Relaxed structures from a DFT study of interstitial O at the P core of the Lomer edge dislocation in GaP (F-43m)

They can include metastable forms and reference structures, such as a clean host or a free molecule. Learned potentials proposed many of the starting structures, and made any amorphous part.

The defect in the perfect supercell (Ga288OP288), relaxed in r2SCAN:
577
Lattice="20.0321 -18.8864 0 20.0321 18.8864 0 0 0 15.4207" pbc="T T T"
P 20.035 -16.522 0.004
Ga 22.261 -15.736 0.005
P 15.585 -13.371 0.004
P 22.263 -13.375 0.006
Ga 17.812 -12.586 0.005
Ga 24.49 -12.589 0.008
P 11.133 -10.222 0.004
P 17.815 -10.226 0.006
P 24.493 -10.228 0.01
Ga 13.361 -9.439 0.004
Ga 20.042 -9.44 0.008
Ga 26.719 -9.44 0.015
P 13.361 -7.081 0.004
P 20.042 -7.079 0.006
P 26.718 -7.077 0.012
Ga 8.905 -6.295 0.004
Ga 15.589 -6.297 0.005
Ga 22.268 -6.291 0.007
Ga 28.944 -6.29 0.021
P 8.905 -3.937 0.003
P 15.588 -3.938 0.004
P 22.26 -3.93 0.002
P 28.933 -3.92 -0.001
P 35.611 -3.928 0.005
Ga 11.133 -3.155 0.003
Ga 4.451 -3.146 0.004
Ga 17.812 -3.147 0.004
Ga 24.483 -3.139 -0.001
Ga 31.159 -3.134 0.004
P 4.452 -0.786 0.004
P 11.134 -0.797 0.001
P 17.811 -0.787 0.003
P 24.483 -0.775 -0.002
P 31.161 -0.773 0.002
P 37.839 -0.782 0.004
Ga 0.001 0.004 0.004
Ga 6.679 -0.002 0.005
Ga 20.035 0.004 0.003
Ga 33.388 0.01 0.003
P 6.68 2.359 0.006
P 20.034 2.364 0.003
P 33.389 2.371 0.003
Ga 8.907 3.142 0.005
Ga 15.586 3.144 0.002
Ga 22.258 3.155 0.002
Ga 28.935 3.168 -0.002
Ga 35.616 3.155 0.004
P 8.907 5.504 0.008
P 15.585 5.507 0.001
P 22.258 5.516 0.003
P 28.936 5.526 0.001
Ga 11.13 6.299 0.006
Ga 17.808 6.298 0.002
Ga 24.481 6.309 0.003
Ga 31.164 6.306 0.003
P 11.124 8.667 0.027
P 17.805 8.659 0.004
P 24.482 8.668 0.004
Ga 13.351 9.448 0.011
Ga 20.03 9.448 0.004
Ga 26.709 9.451 0.004
P 13.35 11.811 0.013
P 20.028 11.809 0.005
P 26.709 11.809 0.004
Ga 15.576 12.596 0.008
Ga 22.255 12.596 0.005
P 22.256 14.956 0.004
Ga 17.805 15.744 0.004
Ga 18.922 -15.733 1.931
P 18.924 -13.373 1.932
P 25.601 -13.381 1.935
Ga 14.474 -12.582 1.931
Ga 21.15 -12.587 1.933
P 14.475 -10.223 1.932
P 21.157 -10.225 1.935
P 27.83 -10.237 1.943
Ga 10.019 -9.438 1.931
Ga 16.702 -9.439 1.933
Ga 23.385 -9.439 1.941
P 10.019 -7.079 1.931
P 16.702 -7.08 1.933
P 23.384 -7.076 1.936
Ga 12.247 -6.296 1.932
Ga 18.928 -6.292 1.933
Ga 25.612 -6.291 1.946
Ga 32.267 -6.284 1.942
P 5.563 -3.935 1.931
P 12.247 -3.937 1.931
P 18.926 -3.932 1.932
P 25.598 -3.921 1.925
P 32.273 -3.92 1.933
Ga 7.79 -3.154 1.931
Ga 14.473 -3.153 1.931
Ga 21.15 -3.143 1.932
Ga 27.791 -3.052 1.873
Ga 34.499 -3.137 1.933
P 1.112 -0.785 1.931
P 7.79 -0.796 1.93
P 14.473 -0.794 1.93
P 21.148 -0.782 1.931
P 34.502 -0.776 1.931
P 27.808 -0.711 1.903
Ga 3.338 -0.001 1.932
Ga 10.018 -0.017 1.929
Ga 16.697 -0.002 1.931
Ga 23.373 0.01 1.928
Ga 30.049 0.032 1.922
Ga 36.728 0.008 1.931
P 10.021 2.339 1.926
P 3.34 2.36 1.932
P 16.697 2.359 1.93
P 23.371 2.371 1.93
P 30.05 2.389 1.927
P 36.729 2.368 1.931
Ga 5.566 3.144 1.934
Ga 12.255 3.099 1.912
Ga 18.921 3.15 1.931
Ga 25.593 3.167 1.927
Ga 32.279 3.166 1.929
P 12.266 5.446 1.892
P 18.919 5.511 1.931
P 25.595 5.525 1.93
P 32.279 5.524 1.93
Ga 7.797 6.285 1.939
Ga 14.472 6.289 1.929
Ga 21.144 6.301 1.931
Ga 27.823 6.308 1.93
P 14.466 8.654 1.935
P 21.143 8.661 1.931
P 27.823 8.666 1.931
Ga 16.69 9.444 1.932
Ga 23.368 9.45 1.932
P 16.687 11.806 1.935
P 23.368 11.809 1.932
Ga 18.914 12.594 1.933
Ga 25.595 12.592 1.931
P 18.917 14.955 1.932
Ga 21.142 15.741 1.932
Ga 30.046 -9.44 1.979
P 30.041 -7.06 1.97
Ga 28.895 -6.051 3.786
P 28.905 -3.741 3.801
Ga 31.171 -3.087 3.846
Ga 11.158 6.174 3.815
P 11.177 8.5 3.81
P 20.033 -16.522 3.859
Ga 22.259 -15.737 3.859
P 15.588 -13.365 3.859
P 22.262 -13.374 3.859
Ga 17.815 -12.583 3.86
Ga 24.488 -12.586 3.86
P 11.133 -10.221 3.859
P 17.816 -10.223 3.861
P 24.51 -10.219 3.866
Ga 13.361 -9.438 3.86
Ga 20.043 -9.438 3.861
Ga 26.755 -9.44 3.881
P 13.361 -7.079 3.86
P 20.043 -7.077 3.861
P 26.75 -7.06 3.872
Ga 8.905 -6.295 3.859
Ga 15.588 -6.295 3.86
Ga 22.269 -6.29 3.862
P 8.905 -3.937 3.859
P 15.587 -3.936 3.86
P 22.265 -3.928 3.859
P 35.608 -3.933 3.86
Ga 4.448 -3.152 3.859
Ga 11.132 -3.154 3.859
Ga 17.812 -3.146 3.859
Ga 24.489 -3.135 3.856
P 4.447 -0.794 3.859
P 11.132 -0.796 3.859
P 17.811 -0.786 3.859
P 24.486 -0.774 3.857
P 37.838 -0.783 3.859
P 31.169 -0.736 3.853
Ga 0 0.002 3.858
Ga 6.675 -0.016 3.858
Ga 13.36 -0.013 3.859
Ga 20.035 0.004 3.858
Ga 26.704 0.032 3.853
Ga 33.398 0.031 3.856
P 6.672 2.34 3.858
P 13.36 2.344 3.857
P 20.034 2.365 3.859
P 26.707 2.388 3.856
P 33.395 2.386 3.857
Ga 8.902 3.111 3.854
Ga 15.582 3.142 3.858
Ga 22.258 3.155 3.858
Ga 28.936 3.167 3.857
Ga 35.621 3.163 3.859
P 8.903 5.462 3.857
P 15.582 5.503 3.858
P 22.258 5.515 3.859
P 28.937 5.525 3.858
Ga 17.806 6.296 3.859
Ga 24.482 6.307 3.858
Ga 31.165 6.307 3.859
P 17.805 8.657 3.859
P 24.482 8.666 3.859
Ga 13.349 9.423 3.873
Ga 20.03 9.446 3.859
Ga 26.709 9.45 3.859
P 13.335 11.797 3.872
P 20.028 11.806 3.86
P 26.709 11.808 3.859
Ga 15.565 12.586 3.862
Ga 22.254 12.593 3.86
P 22.254 14.952 3.859
Ga 17.802 15.74 3.858
O 29.78 -8.178 5.318
P 30.017 -6.676 5.732
Ga 18.927 -15.729 5.787
P 18.927 -13.369 5.787
P 25.553 -13.44 5.788
Ga 14.474 -12.582 5.787
Ga 21.153 -12.585 5.788
P 27.758 -10.386 5.804
P 14.475 -10.223 5.787
P 21.158 -10.224 5.788
Ga 10.019 -9.438 5.787
Ga 16.702 -9.439 5.788
Ga 23.385 -9.438 5.788
P 10.019 -7.079 5.787
P 16.702 -7.079 5.788
P 23.387 -7.075 5.788
Ga 12.246 -6.296 5.787
Ga 18.928 -6.292 5.788
Ga 25.614 -6.284 5.786
Ga 32.31 -6.201 5.792
P 5.563 -3.935 5.787
P 12.246 -3.937 5.787
P 18.926 -3.931 5.787
P 25.603 -3.92 5.786
P 32.291 -3.853 5.784
Ga 7.79 -3.153 5.787
Ga 14.473 -3.153 5.787
Ga 21.151 -3.143 5.786
Ga 27.81 -3.087 5.786
Ga 34.519 -3.105 5.785
P 1.104 -0.794 5.787
P 7.79 -0.795 5.788
P 14.473 -0.794 5.788
P 21.149 -0.782 5.786
P 34.513 -0.751 5.785
P 27.817 -0.736 5.788
Ga 3.329 -0.017 5.787
Ga 10.018 -0.015 5.788
Ga 16.697 -0.001 5.787
Ga 23.373 0.01 5.786
Ga 30.05 0.03 5.786
Ga 36.737 0.02 5.787
P 3.32 2.338 5.788
P 10.018 2.342 5.788
P 16.695 2.359 5.787
P 23.372 2.37 5.786
P 30.05 2.387 5.786
P 36.734 2.378 5.787
Ga 5.543 3.1 5.787
Ga 12.248 3.119 5.791
Ga 18.92 3.15 5.786
Ga 25.594 3.167 5.786
Ga 32.279 3.165 5.787
P 12.248 5.474 5.79
P 18.919 5.511 5.787
P 25.595 5.525 5.786
P 32.279 5.523 5.787
Ga 7.74 6.174 5.79
Ga 14.468 6.282 5.788
Ga 21.144 6.3 5.787
Ga 27.823 6.307 5.787
P 14.473 8.645 5.79
P 21.143 8.661 5.787
P 27.823 8.666 5.787
Ga 10.01 8.964 5.775
Ga 16.695 9.444 5.789
Ga 23.368 9.449 5.787
P 16.687 11.804 5.788
P 23.368 11.809 5.787
Ga 18.913 12.591 5.787
Ga 25.595 12.592 5.787
P 18.913 14.951 5.787
Ga 21.138 15.735 5.787
P 20.032 -16.523 7.716
Ga 22.257 -15.74 7.717
P 15.587 -13.368 7.715
P 22.258 -13.379 7.717
Ga 17.814 -12.585 7.715
Ga 24.484 -12.597 7.718
P 11.133 -10.222 7.715
P 17.816 -10.225 7.715
P 24.492 -10.232 7.717
Ga 26.727 -9.464 7.719
Ga 13.361 -9.439 7.715
Ga 20.042 -9.439 7.715
P 13.361 -7.08 7.715
P 20.043 -7.078 7.715
P 26.733 -7.09 7.706
Ga 8.905 -6.295 7.715
Ga 15.588 -6.295 7.715
Ga 22.269 -6.291 7.714
Ga 28.924 -6.201 7.749
P 8.905 -3.936 7.715
P 15.587 -3.936 7.715
P 22.265 -3.929 7.714
P 28.927 -3.854 7.725
P 35.61 -3.927 7.712
Ga 4.449 -3.151 7.715
Ga 11.132 -3.154 7.716
Ga 17.812 -3.147 7.715
Ga 24.489 -3.138 7.715
Ga 31.166 -3.105 7.721
P 4.449 -0.792 7.715
P 11.132 -0.796 7.716
P 17.811 -0.786 7.714
P 24.486 -0.776 7.714
P 31.164 -0.751 7.716
P 37.838 -0.782 7.715
Ga 0 0.002 7.716
Ga 6.677 -0.012 7.717
Ga 13.36 -0.013 7.717
Ga 20.035 0.004 7.714
Ga 26.704 0.032 7.719
Ga 33.394 0.022 7.715
P 6.675 2.345 7.717
P 13.361 2.344 7.72
P 20.034 2.365 7.714
P 26.707 2.388 7.716
P 33.392 2.38 7.715
Ga 8.906 3.119 7.722
Ga 15.583 3.143 7.716
Ga 22.258 3.155 7.714
Ga 28.936 3.166 7.715
Ga 35.619 3.16 7.715
P 8.904 5.474 7.722
P 15.582 5.504 7.717
P 22.257 5.515 7.714
P 28.937 5.524 7.715
Ga 11.142 6.239 7.736
Ga 17.806 6.297 7.715
Ga 24.482 6.307 7.714
Ga 31.164 6.306 7.715
P 17.806 8.658 7.717
P 24.482 8.666 7.715
Ga 13.363 9.445 7.707
Ga 20.03 9.447 7.715
Ga 26.709 9.45 7.715
P 13.348 11.812 7.71
P 20.028 11.807 7.715
P 26.709 11.809 7.715
Ga 15.577 12.595 7.716
Ga 22.254 12.594 7.714
P 22.254 14.953 7.715
Ga 17.804 15.743 7.715
P 11.155 8.6 7.762
Ga 18.921 -15.735 9.643
P 18.922 -13.374 9.644
P 25.599 -13.383 9.644
Ga 14.473 -12.584 9.643
Ga 21.148 -12.589 9.645
P 14.475 -10.225 9.643
P 21.152 -10.228 9.644
Ga 10.019 -9.438 9.643
Ga 16.702 -9.441 9.643
Ga 23.378 -9.443 9.643
Ga 30.038 -9.441 9.65
P 10.019 -7.079 9.643
P 16.703 -7.082 9.642
P 23.381 -7.08 9.642
P 30.047 -7.073 9.638
Ga 12.247 -6.296 9.643
Ga 18.928 -6.293 9.642
Ga 25.611 -6.3 9.634
Ga 32.272 -6.287 9.642
P 5.564 -3.934 9.643
P 12.246 -3.937 9.643
P 18.926 -3.933 9.642
P 25.603 -3.932 9.639
P 32.273 -3.923 9.64
Ga 7.791 -3.152 9.644
Ga 14.473 -3.153 9.643
Ga 21.151 -3.144 9.641
Ga 34.499 -3.139 9.641
P 1.113 -0.784 9.643
P 7.792 -0.793 9.645
P 14.473 -0.794 9.644
P 21.148 -0.783 9.641
P 34.5 -0.777 9.641
P 27.817 -0.75 9.648
Ga 3.339 -0.001 9.643
Ga 10.02 -0.013 9.646
Ga 16.697 -0.001 9.642
Ga 23.372 0.008 9.642
Ga 30.048 0.023 9.646
Ga 36.727 0.007 9.642
P 10.021 2.344 9.649
P 3.34 2.36 9.643
P 16.697 2.36 9.643
P 23.372 2.37 9.641
P 30.049 2.381 9.643
P 36.727 2.367 9.643
Ga 5.566 3.142 9.643
Ga 18.921 3.151 9.642
Ga 25.594 3.166 9.643
Ga 32.277 3.161 9.643
P 18.919 5.512 9.642
P 25.595 5.525 9.642
P 32.278 5.52 9.643
Ga 7.794 6.282 9.645
Ga 14.47 6.296 9.643
Ga 21.144 6.301 9.642
Ga 27.822 6.307 9.642
P 14.465 8.66 9.643
P 21.143 8.662 9.643
P 27.823 8.666 9.643
Ga 16.692 9.447 9.644
Ga 23.368 9.452 9.642
P 16.691 11.809 9.644
P 23.368 11.811 9.642
Ga 18.917 12.595 9.643
Ga 25.595 12.594 9.643
P 18.917 14.956 9.642
Ga 21.143 15.742 9.642
P 27.824 -10.241 9.653
Ga 27.814 -3.103 9.654
Ga 12.249 3.124 9.65
P 12.253 5.48 9.659
P 20.034 -16.522 11.57
Ga 22.261 -15.737 11.571
P 15.584 -13.372 11.57
P 22.262 -13.376 11.571
Ga 17.811 -12.587 11.571
Ga 24.488 -12.591 11.572
P 11.133 -10.223 11.57
P 17.814 -10.227 11.571
P 24.489 -10.229 11.573
Ga 13.36 -9.44 11.57
Ga 20.04 -9.441 11.572
Ga 26.714 -9.442 11.579
P 13.361 -7.082 11.57
P 20.041 -7.08 11.57
P 26.716 -7.081 11.572
Ga 8.905 -6.294 11.57
Ga 15.589 -6.298 11.569
Ga 22.268 -6.293 11.57
Ga 28.94 -6.29 11.574
P 8.906 -3.935 11.571
P 15.588 -3.94 11.568
P 22.263 -3.932 11.569
P 28.935 -3.924 11.563
P 35.611 -3.928 11.569
Ga 11.133 -3.153 11.571
Ga 4.451 -3.146 11.57
Ga 17.812 -3.148 11.569
Ga 24.488 -3.144 11.566
Ga 31.161 -3.137 11.569
P 4.453 -0.786 11.57
P 11.134 -0.794 11.573
P 17.811 -0.787 11.568
P 24.485 -0.781 11.568
P 31.161 -0.775 11.569
P 37.839 -0.782 11.57
Ga 0.001 0.004 11.57
Ga 6.679 -0.002 11.571
Ga 13.361 -0.01 11.573
Ga 20.035 0.004 11.568
Ga 26.705 0.025 11.573
Ga 33.387 0.009 11.569
P 13.362 2.349 11.576
P 6.68 2.359 11.571
P 20.034 2.364 11.568
P 26.706 2.383 11.571
P 33.388 2.37 11.569
Ga 8.907 3.142 11.572
Ga 15.584 3.148 11.57
Ga 22.257 3.156 11.568
Ga 28.934 3.164 11.57
Ga 35.615 3.154 11.57
P 8.907 5.503 11.574
P 15.582 5.51 11.571
P 22.257 5.517 11.568
P 28.936 5.522 11.57
Ga 11.13 6.296 11.572
Ga 17.807 6.299 11.57
Ga 24.48 6.312 11.567
Ga 31.164 6.304 11.57
P 11.129 8.661 11.575
P 17.804 8.661 11.572
P 24.482 8.67 11.569
Ga 13.354 9.45 11.572
Ga 20.03 9.449 11.57
Ga 26.709 9.452 11.569
P 13.352 11.812 11.571
P 20.03 11.809 11.571
P 26.71 11.81 11.57
Ga 15.578 12.597 11.571
Ga 22.255 12.596 11.57
P 22.256 14.956 11.57
Ga 17.805 15.744 11.57
Ga 18.922 -15.734 13.498
P 18.924 -13.374 13.498
P 25.601 -13.378 13.5
Ga 14.472 -12.586 13.498
Ga 21.151 -12.588 13.499
P 14.474 -10.226 13.498
P 21.153 -10.227 13.5
P 27.828 -10.229 13.506
Ga 10.019 -9.437 13.497
Ga 16.701 -9.441 13.499
Ga 23.379 -9.441 13.502
P 10.02 -7.079 13.497
P 16.702 -7.082 13.498
P 23.38 -7.08 13.5
P 30.049 -7.075 13.506
Ga 12.247 -6.297 13.497
Ga 18.928 -6.294 13.498
Ga 25.605 -6.291 13.502
Ga 32.274 -6.288 13.502
P 5.565 -3.931 13.498
P 12.248 -3.939 13.497
P 18.924 -3.934 13.496
P 25.6 -3.929 13.495
P 32.272 -3.925 13.498
Ga 14.476 -3.158 13.495
Ga 7.792 -3.148 13.498
Ga 21.148 -3.144 13.495
Ga 27.825 -3.137 13.49
Ga 34.498 -3.14 13.498
P 1.113 -0.783 13.498
P 7.793 -0.788 13.498
P 14.478 -0.801 13.493
P 21.146 -0.783 13.495
P 27.821 -0.772 13.493
P 34.5 -0.779 13.497
Ga 3.34 0.002 13.498
Ga 10.02 -0.005 13.498
Ga 16.699 -0.002 13.496
Ga 23.369 0.008 13.493
Ga 30.047 0.013 13.495
Ga 36.726 0.006 13.497
P 3.341 2.363 13.498
P 10.02 2.356 13.499
P 16.699 2.36 13.495
P 23.37 2.37 13.494
P 30.048 2.374 13.496
P 36.728 2.366 13.497
Ga 5.568 3.147 13.499
Ga 12.245 3.145 13.497
Ga 18.922 3.151 13.496
Ga 25.589 3.176 13.49
Ga 32.276 3.157 13.497
P 12.243 5.51 13.498
P 18.921 5.512 13.496
P 25.593 5.531 13.493
P 32.277 5.517 13.497
Ga 7.794 6.295 13.502
Ga 14.468 6.299 13.498
Ga 21.145 6.302 13.496
Ga 27.822 6.309 13.495
P 14.464 8.661 13.501
P 21.144 8.663 13.497
P 27.823 8.668 13.496
Ga 10.021 9.448 13.511
Ga 16.69 9.448 13.499
Ga 23.368 9.452 13.497
P 16.69 11.809 13.5
P 23.369 11.811 13.498
Ga 18.916 12.596 13.498
Ga 25.596 12.595 13.498
P 18.918 14.957 13.498
Ga 21.144 15.743 13.498
Ga 13.363 -0.02 15.417
Ga 26.697 0.045 15.4
P 13.368 2.335 15.409
P 26.703 2.397 15.412
